Relaxed structures from a DFT study of interstitial H in amorphous In-Ga-Zn oxide (In:Ga:Zn = 1:3:2)

They can include metastable forms and reference structures, such as a clean host or a free molecule. Learned potentials proposed many of the starting structures, and made any amorphous part.

A periodic cell (Ga36HIn12O96Zn24, charge -1), relaxed in HSE06:
169
Lattice="12.808 0 0 0 12.808 0 0 0 12.808" pbc="T T T"
O 1.714 9.798 0.15
Zn 3.359 10.75 0.109
O 0.482 2.826 0.209
H 4.709 11.786 0.215
Ga 4.849 4.844 0.321
Ga 1.922 7.976 0.251
O 7.492 12.524 0.515
O 10.487 1.608 0.551
O 9.972 4.517 0.839
O 10.366 7.833 0.794
In 1.652 1.004 0.872
O 7.867 2.234 0.914
O 4.793 9.424 0.871
Ga 8.084 10.863 0.873
O 5.144 6.462 1.175
O 5.625 3.697 1.52
O 12.124 10.683 1.488
In 10.931 12.467 1.546
O 4.938 0.983 1.615
O 7.944 7.035 1.627
O 2.593 12.067 1.601
Ga 6.762 0.937 1.68
Ga 10.059 2.91 1.807
Zn 9.658 6.158 1.821
Ga 0.517 3.561 1.982
O 2.399 7.671 2.008
O 2.166 2.638 2.127
O 9.493 10.923 2.097
O 0.091 0.341 2.263
In 10.885 9.22 2.303
O 7.094 10.267 2.313
Zn 0.939 11.322 2.381
Ga 6.429 6.704 2.524
Ga 5.388 9.606 2.631
Ga 4.052 12.524 2.624
O 0.712 5.206 2.694
In 4.108 2.87 2.781
O 11.71 3.042 2.819
O 12.385 7.976 2.932
Zn 7.083 3.568 3.01
Zn 2.484 5.931 3.072
O 10.256 0.689 3.25
O 8.94 3.011 3.322
Ga 1.326 8.423 3.289
O 7.048 0.761 3.469
O 5.748 8.049 3.526
O 4.543 10.997 3.482
O 3.924 4.851 3.628
O 10.069 5.899 3.678
Ga 8.325 10.454 3.733
O 1.356 10.145 3.833
O 3.745 1.008 3.919
O 6.938 5.467 3.856
O 9.61 9.127 3.938
In 12.177 1.131 4.084
In 12.268 6.258 4.138
Ga 8.71 1.064 4.161
O 5.651 3.011 4.312
Zn 10.556 3.781 4.509
O 1.634 7.117 4.578
Ga 8.56 5.805 4.796
O 8.774 11.937 4.939
O 1.062 1.927 5.026
O 12.14 11.969 4.982
Zn 5.525 1.216 5.06
Ga 5.158 4.75 5.051
O 7.143 9.97 5.155
Ga 2.576 1.056 5.371
Ga 0.815 11.004 5.399
O 12.008 4.799 5.544
Zn 6.062 8.392 5.546
O 4.149 8.915 5.5
O 11.466 7.672 5.647
Ga 9.821 8.452 5.609
O 2.327 12.034 5.569
O 11.242 2.219 5.669
In 4.113 10.907 5.68
O 8.41 1.581 5.944
O 9.181 4.471 5.861
O 8.38 7.311 5.895
Zn 10.535 11.629 5.931
O 5.691 12.326 5.993
Ga 7.319 11.525 6.116
Zn 0.28 3.312 6.161
In 2.937 7.368 6.208
O 6.4 4.497 6.432
O 4.239 5.765 6.368
O 3.915 1.466 6.554
Zn 7.812 3.306 6.736
O 9.972 9.928 6.721
O 0.575 9.888 6.794
Ga 10.021 1.664 6.892
Ga 12.568 8.241 6.944
Zn 10.616 4.895 7.186
O 1.824 3.752 7.275
O 1.068 7.02 7.343
O 6.366 7.918 7.473
O 10.556 0.057 7.556
O 3.785 11.231 7.831
Ga 3.991 0.236 7.923
Ga 8.049 7.13 7.885
O 7.743 11.344 7.891
O 9.854 6.464 8.024
O 9.562 2.957 8.114
In 5.386 4.985 8.126
Zn 0.931 5.248 8.102
O 3.357 8.211 8.068
O 12.089 4.169 8.235
Ga 9.149 10.255 8.327
O 11.852 8.664 8.595
Ga 2.436 2.793 8.661
Ga 5.015 7.936 8.725
O 2.479 0.96 8.767
O 6.883 3.075 8.792
Zn 0.221 10.278 8.801
O 7.263 5.879 9.014
O 5.325 0.588 9.14
O 4.126 3.472 9.128
O 8.83 8.593 9.076
Zn 1.787 7.773 9.161
Ga 10.496 7.63 9.257
Ga 11.123 12.739 9.303
Ga 3.411 10.274 9.398
O 0.005 12.054 9.421
Zn 7.101 12.438 9.368
Ga 8.502 2.606 9.549
O 4.79 6.313 9.634
Ga 5.471 2.348 9.697
O 1.737 9.575 9.736
O 10.045 11.174 9.679
Ga 12.128 3.209 9.759
O 1.513 5.983 9.902
O 4.955 9.353 9.873
O 8.501 0.84 10.077
O 1.168 2.96 10.09
O 11.377 1.558 10.217
In 1.638 0.129 10.485
Zn 3.278 5.883 10.793
Ga 6.955 6.135 10.8
O 11.14 6.959 10.799
O 3.259 11.588 10.773
Zn 6.486 9.727 10.999
O 6.504 11.576 10.954
O 11.515 4.309 11.133
Zn 12.795 5.802 11.064
O 8.75 3.259 11.252
O 5.82 1.896 11.432
Ga 9.993 10.589 11.431
In 4.876 0.028 11.552
O 8.671 6.152 11.565
O 11.569 9.689 11.632
O 6.079 4.823 11.732
O 6.478 7.824 11.675
Zn 2.146 3.146 11.826
Ga 9.808 4.705 11.801
O 2.84 1.281 11.897
O 3.341 7.513 11.966
In 8.791 0.974 12.144
Zn 11.989 1.633 12.126
O 8.489 9.753 12.222
O 0.376 12.756 12.213
O 3.246 4.623 12.302
Ga 11.602 7.967 12.252
Zn 6.926 3.233 12.385
Zn 0.156 10.8 12.435
O 10.107 12.118 12.376
O 0.391 7.123 12.517
Zn 8.4 7.761 12.711
Ga 4.937 7.852 12.768

A periodic cell (Ga36HIn12O96Zn24, charge -1), relaxed in r2SCAN:
169
Lattice="12.808 0 0 0 12.808 0 0 0 12.808" pbc="T T T"
Zn 8.424 7.69 0.024
Zn 3.467 10.819 0.038
O 1.744 9.929 0.101
O 0.47 2.868 0.213
Ga 1.912 8.09 0.219
Ga 4.845 4.864 0.34
O 7.314 12.474 0.403
O 10.522 1.554 0.497
O 4.817 9.495 0.844
In 1.569 1.025 0.905
O 10.03 4.401 0.87
O 10.406 7.727 0.859
Ga 8.156 10.899 0.873
O 7.925 2.184 0.966
O 5.112 6.503 1.175
O 12.137 10.635 1.425
In 10.96 12.428 1.478
O 4.976 0.922 1.605
O 5.614 3.701 1.557
O 2.633 12.11 1.581
Ga 6.832 0.883 1.73
O 7.95 6.85 1.677
Zn 9.714 6.044 1.828
Ga 10.052 2.768 1.863
Ga 0.503 3.618 1.989
O 2.397 7.746 1.98
O 2.144 2.674 2.154
O 9.524 10.965 2.167
O 0.088 0.286 2.275
In 10.864 9.204 2.306
O 7.112 10.356 2.325
Zn 0.983 11.245 2.259
Ga 6.394 6.69 2.549
Ga 5.434 9.642 2.61
O 0.728 5.265 2.684
Ga 4.016 12.544 2.703
O 11.732 3.04 2.839
In 4.058 2.978 2.856
Zn 2.503 6.008 3.044
O 12.398 8.027 2.982
O 10.211 0.825 3.099
Zn 7.072 3.604 3.053
Ga 1.345 8.467 3.303
O 8.904 3.049 3.362
O 7.034 0.755 3.512
O 5.789 8.092 3.519
O 4.536 10.996 3.488
O 3.946 4.96 3.667
O 10.098 5.891 3.698
Ga 8.349 10.477 3.743
O 1.403 10.198 3.816
O 3.744 1.077 3.931
O 6.89 5.495 3.942
O 9.591 9.106 3.966
In 12.154 1.12 4.079
Ga 8.721 1.082 4.168
In 12.288 6.297 4.165
O 5.636 3.062 4.352
Zn 10.569 3.836 4.479
O 1.657 7.154 4.586
Ga 8.569 5.852 4.799
O 8.823 11.982 4.901
O 12.084 11.958 4.971
Zn 5.517 1.295 5.119
O 1.044 1.918 5.052
Ga 5.194 4.822 5.117
O 7.114 10.037 5.14
Ga 2.576 1.078 5.41
Ga 0.796 11.033 5.382
O 4.197 8.871 5.526
O 2.327 12.056 5.545
O 11.195 2.25 5.624
O 12.046 4.816 5.563
Zn 6.131 8.408 5.57
In 4.115 10.881 5.633
O 11.447 7.671 5.688
Ga 9.811 8.502 5.676
O 9.2 4.505 5.848
O 8.378 1.583 5.947
O 8.357 7.34 5.912
Ga 7.318 11.628 6.045
Zn 10.523 11.591 6.022
O 5.651 12.385 5.987
Zn 0.26 3.292 6.183
In 2.967 7.364 6.244
O 6.422 4.499 6.506
O 4.248 5.757 6.462
O 3.936 1.51 6.579
Zn 7.846 3.331 6.683
O 0.588 9.899 6.785
O 9.908 9.934 6.823
Ga 10.004 1.694 6.884
Ga 12.614 8.24 6.931
Zn 10.65 4.91 7.156
O 1.856 3.716 7.272
O 1.115 6.99 7.34
O 10.628 0.125 7.51
O 6.38 7.92 7.508
O 3.83 11.174 7.746
O 7.81 11.537 7.766
Ga 4.101 0.179 7.875
Ga 8.056 7.102 7.91
O 9.856 6.405 8.039
O 9.48 2.988 8.096
Zn 0.955 5.209 8.077
O 12.112 4.099 8.184
O 3.354 8.293 8.161
In 5.425 4.861 8.253
Ga 9.006 10.327 8.475
Ga 2.488 2.737 8.634
O 11.944 8.553 8.622
O 2.607 0.918 8.757
Ga 5.047 7.899 8.774
O 6.777 3.056 8.914
Zn 0.099 10.266 8.88
O 7.268 5.859 9.072
O 8.843 8.53 9.065
O 5.386 0.432 9.199
Ga 10.507 7.609 9.245
Zn 1.67 7.713 9.207
Ga 3.329 10.05 9.164
Ga 11.219 12.739 9.235
O 4.119 3.381 9.26
O 0.129 12.118 9.296
Zn 7.138 12.396 9.374
O 10.375 11.101 9.54
Ga 8.449 2.62 9.553
O 4.727 6.282 9.631
Ga 12.142 3.178 9.732
Ga 5.436 2.192 9.831
O 1.643 9.504 9.751
O 1.487 5.903 9.91
O 5.018 9.402 9.877
O 8.445 0.85 10.08
O 1.168 2.791 10.086
O 11.347 1.549 10.192
O 7.948 10.814 10.259
H 3.964 11.984 10.355
In 1.599 0.258 10.454
O 3.134 11.495 10.477
Zn 3.252 5.911 10.825
O 11.109 6.928 10.813
Zn 6.75 9.48 10.758
Ga 7.022 6.077 10.867
O 11.551 4.272 11.126
Zn 12.768 5.83 11.089
O 8.756 3.234 11.276
Ga 9.699 10.59 11.253
O 5.853 1.881 11.58
O 11.388 9.725 11.615
O 8.705 6.09 11.662
O 6.479 7.745 11.665
Zn 2.122 3.198 11.826
Ga 9.853 4.648 11.843
O 6.082 4.786 11.764
O 3.331 7.574 11.943
O 2.803 1.328 11.968
In 8.779 0.976 12.126
Zn 11.991 1.707 12.08
Ga 11.534 8.016 12.234
O 0.324 12.767 12.183
In 4.782 0.239 12.324
O 3.222 4.657 12.338
Zn 0.075 10.773 12.322
O 8.501 9.586 12.443
O 9.864 11.996 12.429
Zn 6.976 3.251 12.467
O 0.386 7.237 12.46
Ga 4.939 7.903 12.743

A periodic cell (Ga36HIn12O96Zn24, charge -1), relaxed in HSE06:
169
Lattice="12.808 0 0 0 12.808 0 0 0 12.808" pbc="T T T"
Zn 8.423 7.701 0.035
O 1.742 9.923 0.094
Zn 3.468 10.805 0.061
O 0.459 2.858 0.226
Ga 1.907 8.089 0.218
Ga 4.85 4.853 0.347
O 7.329 12.46 0.415
O 10.512 1.554 0.513
In 1.556 1.022 0.911
O 7.899 2.176 0.934
O 10.037 4.414 0.868
O 10.408 7.745 0.864
O 4.818 9.477 0.86
Ga 8.144 10.884 0.89
O 5.127 6.488 1.185
O 12.125 10.643 1.441
In 10.943 12.427 1.498
O 4.976 0.903 1.603
O 5.588 3.689 1.57
O 2.617 12.12 1.596
Ga 6.824 0.881 1.715
O 7.953 6.867 1.693
Zn 9.715 6.057 1.828
Ga 10.071 2.792 1.855
Ga 0.504 3.609 1.997
O 2.376 7.739 1.978
O 2.146 2.671 2.144
O 9.52 10.954 2.164
O 0.072 0.295 2.272
In 10.871 9.205 2.31
O 7.114 10.342 2.343
Zn 0.968 11.262 2.277
Ga 6.4 6.688 2.561
Ga 5.433 9.638 2.62
O 0.718 5.253 2.695
Ga 4.011 12.543 2.7
O 11.733 3.035 2.841
In 4.045 2.983 2.866
O 12.389 8.019 2.994
O 10.227 0.802 3.126
Zn 7.063 3.587 3.061
Zn 2.49 6.003 3.055
O 8.911 3.041 3.335
Ga 1.334 8.459 3.301
O 7.044 0.781 3.492
O 5.781 8.086 3.52
O 4.532 10.996 3.48
O 3.927 4.944 3.683
O 10.102 5.883 3.696
Ga 8.357 10.465 3.749
O 1.377 10.186 3.811
O 3.738 1.078 3.921
O 6.898 5.49 3.949
O 9.617 9.117 3.972
In 12.154 1.116 4.085
Ga 8.724 1.076 4.158
In 12.283 6.293 4.165
O 5.621 3.058 4.35
Zn 10.569 3.827 4.483
O 1.662 7.159 4.586
Ga 8.58 5.854 4.796
O 8.815 11.975 4.895
O 1.045 1.907 5.042
O 12.095 11.966 4.979
Zn 5.507 1.285 5.112
Ga 5.186 4.808 5.123
O 7.14 10.016 5.149
Ga 2.571 1.062 5.397
Ga 0.796 11.028 5.375
O 4.188 8.892 5.52
O 2.329 12.043 5.525
O 11.211 2.252 5.63
O 12.049 4.818 5.556
Zn 6.116 8.415 5.571
In 4.12 10.894 5.627
O 11.452 7.665 5.693
Ga 9.822 8.507 5.679
O 9.201 4.506 5.846
O 8.402 1.588 5.929
O 8.387 7.332 5.915
O 5.668 12.363 5.947
Ga 7.325 11.61 6.043
Zn 10.523 11.602 6.017
Zn 0.268 3.291 6.172
In 2.981 7.368 6.227
O 4.27 5.781 6.447
O 6.385 4.437 6.522
O 3.926 1.471 6.569
Zn 7.862 3.334 6.688
O 0.582 9.898 6.773
O 9.919 9.941 6.82
Ga 10.011 1.696 6.879
Ga 12.625 8.234 6.924
Zn 10.659 4.926 7.148
O 1.846 3.713 7.279
O 1.131 6.993 7.321
O 10.643 0.135 7.511
O 6.387 7.909 7.495
O 3.827 11.185 7.729
O 7.823 11.541 7.761
Ga 4.07 0.183 7.895
Ga 8.064 7.113 7.913
O 9.456 2.965 8.096
Zn 0.952 5.214 8.08
O 9.852 6.401 8.053
O 3.371 8.297 8.131
O 12.104 4.111 8.196
In 5.432 4.856 8.264
Ga 9.022 10.339 8.474
O 11.954 8.552 8.608
Ga 2.472 2.752 8.653
O 2.591 0.935 8.774
Ga 5.051 7.883 8.754
Zn 0.136 10.268 8.846
O 6.775 3.077 8.956
O 8.859 8.541 9.043
O 7.252 5.894 9.085
Ga 3.352 10.048 9.141
O 5.387 0.437 9.179
O 4.121 3.373 9.236
Ga 10.515 7.621 9.232
Zn 1.694 7.717 9.175
Ga 11.242 12.742 9.229
O 0.143 12.116 9.301
Zn 7.145 12.394 9.369
O 10.368 11.127 9.549
Ga 8.445 2.619 9.567
O 4.698 6.275 9.601
Ga 12.146 3.194 9.743
O 1.67 9.507 9.722
Ga 5.426 2.186 9.822
O 5.031 9.391 9.845
O 1.483 5.924 9.908
O 8.41 0.864 10.12
O 1.169 2.833 10.093
O 11.368 1.554 10.186
O 7.954 10.807 10.255
O 3.15 11.499 10.44
H 3.985 11.978 10.354
In 1.613 0.232 10.463
Zn 3.249 5.91 10.831
O 11.104 6.955 10.807
Zn 6.744 9.481 10.756
Ga 7.037 6.083 10.883
O 11.548 4.295 11.123
Zn 12.761 5.86 11.082
O 8.763 3.247 11.274
Ga 9.694 10.609 11.26
O 5.798 1.883 11.577
O 11.375 9.737 11.626
O 8.713 6.098 11.675
O 6.473 7.747 11.674
Zn 2.11 3.196 11.845
Ga 9.856 4.653 11.844
O 6.09 4.802 11.778
O 2.777 1.321 11.975
O 3.336 7.564 11.964
In 8.779 0.964 12.147
Zn 11.986 1.677 12.087
Ga 11.524 8.029 12.232
O 0.332 12.765 12.178
In 4.744 0.251 12.333
O 3.236 4.646 12.335
Zn 0.065 10.774 12.341
Zn 6.968 3.235 12.421
O 8.496 9.599 12.445
O 9.886 12.012 12.431
O 0.373 7.254 12.463
Ga 4.94 7.888 12.762

A periodic cell (Ga36HIn12O96Zn24, charge -1), relaxed in r2SCAN:
169
Lattice="12.808 0 0 0 12.808 0 0 0 12.808" pbc="T T T"
O 0.441 2.863 0.231
O 1.534 9.83 0.223
Ga 1.835 8.005 0.264
Ga 4.823 4.814 0.363
O 7.605 12.476 0.38
O 10.557 1.619 0.525
O 7.837 2.211 0.812
O 10.011 4.484 0.826
O 10.372 7.757 0.834
O 4.707 9.533 0.857
Ga 8.084 10.801 0.916
In 1.601 1.051 0.951
O 5.085 0.379 1.211
O 5.101 6.475 1.177
O 12.062 10.678 1.42
O 2.634 12.054 1.43
In 10.907 12.448 1.486
Ga 6.803 0.879 1.581
O 5.461 3.586 1.6
O 7.935 6.976 1.707
Ga 10.053 2.882 1.807
Zn 9.671 6.106 1.807
Ga 0.47 3.648 1.988
O 2.405 7.73 2.006
O 9.477 10.94 2.137
O 2.111 2.717 2.168
Zn 0.977 11.203 2.162
O 0.101 0.286 2.253
In 10.855 9.205 2.29
O 7.027 10.339 2.347
Ga 6.38 6.694 2.55
Ga 4.064 12.445 2.54
Ga 5.337 9.613 2.639
O 0.732 5.282 2.692
O 11.7 3.075 2.827
O 12.405 8.033 2.949
In 3.947 3.078 2.99
Zn 7 3.52 3.025
O 10.222 0.784 3.131
Zn 2.494 6.041 3.091
O 8.877 3.042 3.275
Ga 1.343 8.48 3.313
O 6.976 0.887 3.392
O 5.715 8.062 3.532
O 4.442 10.955 3.511
O 10.099 5.909 3.664
Ga 8.321 10.443 3.734
O 3.773 1.025 3.753
O 3.935 5.033 3.759
O 1.371 10.222 3.772
O 6.89 5.465 3.905
O 9.588 9.101 3.95
Ga 8.682 1.086 4.092
In 12.154 1.114 4.056
In 12.275 6.318 4.151
O 5.582 3.074 4.418
Zn 10.597 3.838 4.449
O 1.652 7.19 4.617
Ga 8.567 5.848 4.762
O 8.752 11.987 4.842
O 1.08 1.94 4.947
Zn 5.498 1.243 5.049
O 12.062 11.966 4.955
O 7.12 9.99 5.141
Ga 5.229 4.847 5.167
Ga 2.582 1.032 5.274
Ga 0.763 11.027 5.347
O 12.074 4.823 5.537
O 2.3 12.042 5.543
O 11.246 2.266 5.616
Zn 6.117 8.39 5.588
O 4.19 8.874 5.566
O 11.455 7.682 5.672
Ga 9.807 8.494 5.66
In 4.061 10.869 5.695
O 9.24 4.499 5.783
O 8.399 1.6 5.874
O 8.356 7.328 5.888
O 5.629 12.339 5.941
Ga 7.295 11.589 6.028
Zn 10.484 11.616 5.983
Zn 0.284 3.283 6.146
In 2.975 7.356 6.294
O 3.893 1.461 6.478
O 6.503 4.576 6.516
O 4.273 5.75 6.525
Zn 7.874 3.345 6.604
Ga 10.015 1.7 6.839
O 0.589 9.902 6.761
O 9.938 9.942 6.779
Ga 12.622 8.237 6.922
Zn 10.678 4.935 7.104
O 1.821 3.706 7.279
O 1.118 6.999 7.35
O 10.659 0.146 7.48
O 6.392 7.931 7.517
O 7.87 11.542 7.718
Ga 4.106 0.222 7.851
Ga 8.081 7.117 7.907
O 3.765 11.228 7.861
O 9.439 2.985 8.035
O 9.896 6.422 7.989
Zn 0.942 5.227 8.09
O 12.089 4.129 8.187
O 3.372 8.252 8.198
In 5.481 4.919 8.277
Ga 9.069 10.332 8.454
O 12.018 8.55 8.642
Ga 2.451 2.796 8.692
Ga 5.064 7.96 8.792
Zn 0.162 10.3 8.828
O 2.737 0.993 8.898
O 5.535 0.541 8.96
O 6.74 3.165 8.998
O 8.902 8.534 9.005
O 7.322 5.883 9.081
O 4.104 3.463 9.221
Ga 10.542 7.618 9.212
Zn 1.715 7.812 9.211
Ga 11.307 12.747 9.193
O 0.234 12.165 9.257
Zn 7.192 12.389 9.312
Ga 3.43 10.253 9.442
Ga 8.425 2.661 9.508
O 10.49 11.097 9.471
Ga 12.098 3.2 9.728
Ga 5.373 2.203 9.759
O 4.865 6.347 9.751
O 1.716 9.627 9.793
O 1.509 5.975 9.906
O 5.067 9.448 9.9
O 8.387 0.904 10.074
O 1.135 2.914 10.097
O 11.346 1.547 10.183
O 8.079 10.812 10.189
In 1.777 0.093 10.494
Zn 3.276 5.973 10.816
O 11.073 6.903 10.796
Ga 6.902 6.136 10.855
Zn 6.7 9.711 10.93
Zn 12.755 5.825 11.033
O 3.323 11.532 10.96
O 11.519 4.29 11.119
O 8.771 3.259 11.227
Ga 9.761 10.645 11.214
O 5.56 1.779 11.535
O 8.616 6.124 11.649
O 11.386 9.688 11.579
O 6.449 7.817 11.726
Zn 1.949 3.39 11.83
Ga 9.808 4.721 11.792
O 6.055 4.771 11.789
In 5.507 12.377 11.828
O 2.805 1.545 12.002
H 3.786 1.647 12.028
O 3.283 7.633 11.961
In 8.943 1.024 12.066
Zn 12.032 1.626 12.059
Zn 6.89 3.134 12.238
Ga 11.512 7.987 12.217
O 10.184 12.118 12.24
O 0.457 12.792 12.167
O 3.193 4.721 12.34
Zn 12.786 10.812 12.316
O 8.502 9.635 12.402
O 0.332 7.147 12.482
Zn 8.371 7.715 12.791
Ga 4.897 7.915 12.777
Zn 3.236 10.683 12.765

A periodic cell (Ga36HIn12O96Zn24, charge -1), relaxed in HSE06:
169
Lattice="12.808 0 0 0 12.808 0 0 0 12.808" pbc="T T T"
O 0.436 2.855 0.24
O 1.527 9.827 0.222
Ga 1.825 8.005 0.265
Ga 4.826 4.817 0.368
O 7.609 12.471 0.407
O 10.545 1.615 0.535
O 7.806 2.203 0.792
O 10.02 4.489 0.829
O 10.37 7.773 0.84
In 1.589 1.047 0.949
O 4.709 9.525 0.861
Ga 8.088 10.798 0.927
O 5.086 0.368 1.218
O 5.109 6.472 1.186
O 12.052 10.682 1.431
O 2.626 12.064 1.431
In 10.898 12.444 1.499
Ga 6.795 0.877 1.583
O 5.447 3.589 1.604
O 7.932 6.97 1.715
Ga 10.074 2.895 1.807
Zn 9.673 6.114 1.808
Ga 0.474 3.637 1.996
O 2.381 7.72 2.005
O 9.482 10.929 2.14
O 0.092 0.29 2.248
O 2.114 2.707 2.159
Zn 0.971 11.211 2.163
In 10.862 9.205 2.295
O 7.037 10.327 2.356
Ga 4.056 12.443 2.538
Ga 6.383 6.693 2.562
Ga 5.342 9.617 2.638
O 0.721 5.269 2.702
O 11.706 3.066 2.828
In 3.943 3.074 2.981
Zn 6.999 3.509 3.034
O 12.395 8.027 2.965
O 10.235 0.765 3.147
Zn 2.48 6.034 3.103
O 8.886 3.033 3.258
Ga 1.333 8.471 3.313
O 6.988 0.905 3.386
O 5.713 8.065 3.527
O 4.443 10.956 3.502
O 3.765 1.024 3.745
O 10.1 5.898 3.664
Ga 8.331 10.434 3.738
O 3.914 5.007 3.77
O 1.352 10.212 3.76
O 6.893 5.465 3.918
O 9.61 9.108 3.955
Ga 8.69 1.082 4.086
In 12.156 1.108 4.058
In 12.267 6.313 4.149
O 5.568 3.066 4.403
Zn 10.593 3.828 4.457
O 1.658 7.195 4.618
Ga 8.575 5.852 4.763
O 8.751 11.981 4.835
O 1.08 1.923 4.941
Zn 5.488 1.236 5.043
O 12.078 11.973 4.96
O 7.144 9.979 5.149
Ga 5.215 4.826 5.171
Ga 2.579 1.016 5.263
Ga 0.77 11.022 5.333
O 12.074 4.824 5.529
O 2.308 12.027 5.527
O 11.255 2.264 5.616
Zn 6.106 8.403 5.589
O 4.185 8.896 5.564
O 11.458 7.674 5.676
Ga 9.818 8.498 5.664
In 4.072 10.882 5.696
O 9.237 4.504 5.789
O 8.425 1.601 5.86
O 8.38 7.324 5.891
O 5.644 12.322 5.914
Ga 7.306 11.581 6.023
Zn 10.491 11.623 5.979
Zn 0.293 3.283 6.131
In 2.99 7.362 6.28
O 3.883 1.431 6.471
O 6.451 4.49 6.534
O 4.296 5.776 6.508
Zn 7.891 3.344 6.617
O 0.591 9.896 6.739
Ga 10.025 1.701 6.836
O 9.948 9.95 6.775
Ga 12.637 8.23 6.91
Zn 10.688 4.957 7.097
O 1.811 3.699 7.286
O 1.133 6.999 7.332
O 10.681 0.155 7.477
O 6.399 7.93 7.511
O 7.887 11.553 7.709
Ga 4.087 0.231 7.868
Ga 8.088 7.134 7.912
O 3.768 11.24 7.86
O 9.416 2.955 8.042
O 9.892 6.428 7.999
Zn 0.944 5.23 8.094
O 12.081 4.144 8.197
O 3.387 8.25 8.171
In 5.482 4.917 8.286
Ga 9.082 10.348 8.451
O 12.027 8.558 8.62
Ga 2.443 2.802 8.702
Ga 5.067 7.949 8.779
Zn 0.209 10.303 8.783
O 5.54 0.558 8.935
O 2.724 1 8.915
O 8.919 8.55 8.984
O 6.742 3.192 9.062
O 7.305 5.915 9.086
O 4.107 3.453 9.196
Ga 10.553 7.637 9.196
Zn 1.736 7.812 9.18
Ga 11.33 12.753 9.185
O 0.248 12.16 9.257
Zn 7.201 12.396 9.3
Ga 3.448 10.256 9.436
Ga 8.424 2.655 9.529
O 10.478 11.13 9.483
Ga 12.105 3.219 9.737
O 4.841 6.339 9.727
Ga 5.367 2.202 9.755
O 1.74 9.625 9.766
O 1.503 5.994 9.905
O 5.074 9.439 9.881
O 8.36 0.912 10.116
O 1.14 2.961 10.098
O 11.376 1.554 10.173
O 8.079 10.806 10.183
In 1.781 0.07 10.499
Zn 3.269 5.974 10.822
O 11.072 6.938 10.783
Ga 6.92 6.135 10.867
Zn 6.697 9.711 10.929
Zn 12.744 5.857 11.027
O 3.315 11.521 10.957
O 11.515 4.312 11.116
O 8.779 3.258 11.237
Ga 9.747 10.663 11.216
O 5.522 1.778 11.53
O 11.363 9.702 11.59
O 8.627 6.125 11.657
O 6.44 7.81 11.729
Zn 1.952 3.377 11.847
Ga 9.808 4.715 11.8
O 6.062 4.787 11.803
In 5.513 12.384 11.838
O 2.791 1.529 12.003
H 3.768 1.633 12.017
O 3.282 7.625 11.98
In 8.926 1.019 12.095
Zn 12.022 1.611 12.065
Zn 6.87 3.124 12.211
Ga 11.496 8.002 12.214
O 0.458 12.789 12.161
O 3.205 4.712 12.338
Zn 12.772 10.81 12.327
O 10.166 12.123 12.263
O 8.483 9.643 12.403
O 0.314 7.168 12.486
Zn 8.362 7.72 12.802
Ga 4.895 7.906 12.789
Zn 3.228 10.676 12.768
